Relaxed structures: Fm-3m PbTe(110) on P21/m V2O5(001)

3 cells of PbTe(110) on 4 of V2O5(001), with [001] along [100]; the film is strained by +2.8% and −4.0% in the plane and −0.7% along its normal. The learned potential PET-MAD placed the film on the substrate, for up to three pairs of terminations. DFT then relaxed up to 6 Å on each side of the interface, with the rest of the substrate held and the rest of the film rigid, and the same atoms of each slab alone.

The interface (120 O, 30 Pb, 30 Te and 48 V atoms), relaxed in r2SCAN+rVV10:
228
Lattice="0 6.2482 0 -14.1961 0 0 0 0 57.6" pbc="T T F"
O -11.531 1.88 7.059
O -7.982 1.88 7.059
O -4.433 1.88 7.059
O -0.884 1.88 7.059
O -11.536 5.883 8.441
O -7.987 5.883 8.441
O -4.438 5.883 8.441
O -0.889 5.883 8.441
V -11.533 1.484 8.563
V -7.984 1.484 8.563
V -4.435 1.484 8.563
V -0.886 1.484 8.563
O -13.311 1.509 9.175
O -9.762 1.509 9.175
O -6.213 1.509 9.175
O -2.664 1.509 9.175
O -11.537 3.382 9.305
O -7.988 3.382 9.305
O -4.439 3.382 9.305
O -0.889 3.382 9.305
V -11.537 4.907 9.861
V -7.988 4.907 9.861
V -4.439 4.907 9.861
V -0.89 4.907 9.861
O -13.311 5.21 10.322
O -9.762 5.21 10.322
O -6.213 5.21 10.322
O -2.664 5.21 10.322
O -11.537 0.82 10.803
O -7.989 0.82 10.803
O -4.439 0.82 10.803
O -0.89 0.82 10.803
V -13.312 1.134 11.249
V -9.764 1.134 11.249
V -6.215 1.134 11.249
V -2.665 1.134 11.249
O -13.311 2.663 11.778
O -9.762 2.663 11.778
O -6.213 2.663 11.778
O -2.664 2.663 11.778
O -11.537 4.529 11.95
O -7.988 4.529 11.95
O -4.439 4.529 11.95
O -0.89 4.529 11.95
V -13.312 4.567 12.554
V -9.763 4.567 12.554
V -6.214 4.567 12.554
V -2.665 4.567 12.554
O -13.309 0.152 12.68
O -9.76 0.152 12.68
O -6.211 0.152 12.68
O -2.662 0.152 12.68
O -11.534 1.953 14.051
O -7.985 1.953 14.051
O -4.436 1.953 14.051
O -0.887 1.953 14.051
O -13.309 4.147 14.061
O -9.76 4.147 14.061
O -6.211 4.147 14.061
O -2.662 4.147 14.061
O -11.534 5.948 15.432
O -7.985 5.948 15.432
O -4.436 5.948 15.432
O -0.887 5.948 15.432
V -11.534 1.554 15.576
V -7.985 1.554 15.576
V -4.436 1.554 15.576
V -0.887 1.554 15.576
O -13.309 1.559 16.176
O -9.76 1.559 16.176
O -6.211 1.559 16.176
O -2.662 1.559 16.176
O -11.534 3.425 16.33
O -7.985 3.425 16.33
O -4.436 3.425 16.33
O -0.887 3.425 16.33
V -11.534 4.974 16.861
V -7.985 4.974 16.861
V -4.436 4.974 16.861
V -0.887 4.974 16.861
O -13.309 5.287 17.332
O -9.76 5.287 17.332
O -6.211 5.287 17.332
O -2.662 5.287 17.332
O -11.534 0.85 17.776
O -7.985 0.85 17.776
O -4.436 0.85 17.776
O -0.887 0.85 17.776
V -13.309 1.163 18.247
V -9.76 1.163 18.247
V -6.211 1.163 18.247
V -2.662 1.163 18.247
O -13.309 2.712 18.778
O -9.76 2.712 18.778
O -6.211 2.712 18.778
O -2.662 2.712 18.778
O -11.534 4.577 18.932
O -7.985 4.577 18.932
O -4.436 4.577 18.932
O -0.887 4.577 18.932
V -13.309 4.583 19.532
V -9.76 4.583 19.532
V -6.211 4.583 19.532
V -2.662 4.583 19.532
O -13.309 0.189 19.677
O -9.76 0.189 19.677
O -6.211 0.189 19.677
O -2.662 0.189 19.677
O -11.534 1.99 21.047
O -7.985 1.99 21.047
O -4.436 1.99 21.047
O -0.887 1.99 21.047
O -13.309 4.184 21.057
O -9.76 4.184 21.057
O -6.211 4.184 21.057
O -2.662 4.184 21.057
O -11.561 6.01 22.435
O -7.958 6.01 22.434
O -4.407 6.013 22.475
O -0.915 6.013 22.475
V -11.544 1.63 22.562
V -7.976 1.63 22.562
V -4.427 1.653 22.571
V -0.897 1.653 22.572
O -9.759 1.612 23.149
O -13.326 1.621 23.174
O -6.193 1.621 23.174
O -2.661 1.632 23.199
O -11.549 3.488 23.304
O -7.969 3.488 23.304
O -4.42 3.502 23.338
O -0.901 3.503 23.338
V -11.547 5.031 23.833
V -7.972 5.031 23.833
V -4.421 5.048 23.872
V -0.901 5.049 23.872
O -9.759 5.323 24.308
O -13.325 5.326 24.362
O -6.194 5.326 24.362
O -2.661 5.327 24.418
O -11.536 0.928 24.772
O -7.982 0.927 24.772
O -4.432 0.928 24.833
O -0.89 0.927 24.833
V -13.309 1.26 25.226
V -9.759 1.26 25.18
V -6.209 1.26 25.226
V -2.661 1.26 25.277
O -9.758 2.78 25.746
O -13.304 2.783 25.804
O -6.214 2.783 25.803
O -2.661 2.782 25.872
O -11.527 4.665 25.887
O -7.991 4.665 25.886
O -4.44 4.666 26.029
O -0.883 4.668 26.033
V -9.762 4.712 26.434
V -13.29 4.696 26.505
V -6.234 4.696 26.503
O -9.759 0.258 26.635
V -2.664 4.687 26.595
O -13.275 0.262 26.672
O -6.243 0.262 26.671
O -2.662 0.263 26.719
O -9.761 4.235 27.978
O -13.187 4.278 28.068
O -6.335 4.277 28.067
O -2.665 4.309 28.185
Te -4.967 1.125 29.822
Te -0.363 1.122 29.817
Te -9.761 1.131 29.912
Pb -4.821 4.242 29.942
Pb -0.503 4.24 29.945
Pb -9.761 4.246 30.319
Pb -12.205 1.125 31.888
Pb -7.322 1.126 31.891
Pb -2.664 1.125 31.908
Te -12.28 4.251 32.211
Te -7.242 4.252 32.211
Te -2.663 4.252 32.371
Te -9.761 1.125 34.494
Te -5.029 1.125 34.494
Te -0.297 1.125 34.494
Pb -9.761 4.249 34.494
Pb -5.029 4.249 34.494
Pb -0.297 4.249 34.494
Pb -12.127 1.125 36.778
Pb -7.395 1.125 36.778
Pb -2.663 1.125 36.778
Te -12.127 4.249 36.778
Te -7.395 4.249 36.778
Te -2.663 4.249 36.778
Te -9.761 1.125 39.062
Te -5.029 1.125 39.062
Te -0.297 1.125 39.062
Pb -9.761 4.249 39.062
Pb -5.029 4.249 39.062
Pb -0.297 4.249 39.062
Pb -12.127 1.125 41.346
Pb -7.395 1.125 41.346
Pb -2.663 1.125 41.346
Te -12.127 4.249 41.346
Te -7.395 4.249 41.346
Te -2.663 4.249 41.346
Te -9.761 1.125 43.63
Te -5.029 1.125 43.63
Te -0.297 1.125 43.63
Pb -9.761 4.249 43.63
Pb -5.029 4.249 43.63
Pb -0.297 4.249 43.63
Pb -12.127 1.125 45.914
Pb -7.395 1.125 45.914
Pb -2.663 1.125 45.914
Te -12.127 4.249 45.914
Te -7.395 4.249 45.914
Te -2.663 4.249 45.914
Te -9.767 1.118 48.206
Te -5.035 1.118 48.206
Te -0.303 1.118 48.206
Pb -9.745 4.247 48.443
Pb -5.013 4.247 48.443
Pb -0.281 4.247 48.443
Pb -12.133 1.133 50.221
Pb -7.401 1.133 50.221
Pb -2.669 1.133 50.221
Te -12.119 4.248 50.518
Te -7.387 4.248 50.518
Te -2.655 4.248 50.518

The strained slab of Fm-3m PbTe(110) alone (30 Pb and 30 Te atoms), relaxed in r2SCAN+rVV10:
60
Lattice="0 6.2482 0 -14.1961 0 0 0 0 34.56" pbc="T T F"
Te -9.757 1.112 6.967
Te -5.025 1.112 6.967
Te -0.293 1.112 6.967
Pb -9.766 4.24 7.259
Pb -5.034 4.24 7.259
Pb -0.302 4.24 7.259
Pb -12.117 1.108 9.045
Pb -7.385 1.108 9.045
Pb -2.653 1.108 9.045
Te -12.132 4.228 9.273
Te -7.4 4.228 9.273
Te -2.668 4.228 9.273
Te -9.762 1.111 11.569
Te -5.03 1.111 11.569
Te -0.298 1.111 11.569
Pb -9.762 4.235 11.569
Pb -5.03 4.235 11.569
Pb -0.298 4.235 11.569
Pb -12.128 1.111 13.853
Pb -7.396 1.111 13.853
Pb -2.664 1.111 13.853
Te -12.128 4.235 13.853
Te -7.396 4.235 13.853
Te -2.664 4.235 13.853
Te -9.762 1.111 16.137
Te -5.03 1.111 16.137
Te -0.298 1.111 16.137
Pb -9.762 4.235 16.137
Pb -5.03 4.235 16.137
Pb -0.298 4.235 16.137
Pb -12.128 1.111 18.421
Pb -7.396 1.111 18.421
Pb -2.664 1.111 18.421
Te -12.128 4.235 18.421
Te -7.396 4.235 18.421
Te -2.664 4.235 18.421
Te -9.762 1.111 20.705
Te -5.03 1.111 20.705
Te -0.298 1.111 20.705
Pb -9.762 4.235 20.705
Pb -5.03 4.235 20.705
Pb -0.298 4.235 20.705
Pb -12.128 1.111 22.989
Pb -7.396 1.111 22.989
Pb -2.664 1.111 22.989
Te -12.128 4.235 22.989
Te -7.396 4.235 22.989
Te -2.664 4.235 22.989
Te -9.768 1.104 25.28
Te -5.036 1.104 25.28
Te -0.304 1.104 25.28
Pb -9.745 4.233 25.517
Pb -5.013 4.233 25.517
Pb -0.281 4.233 25.517
Pb -12.134 1.119 27.296
Pb -7.402 1.119 27.296
Pb -2.67 1.119 27.296
Te -12.12 4.234 27.593
Te -7.388 4.234 27.593
Te -2.655 4.234 27.593
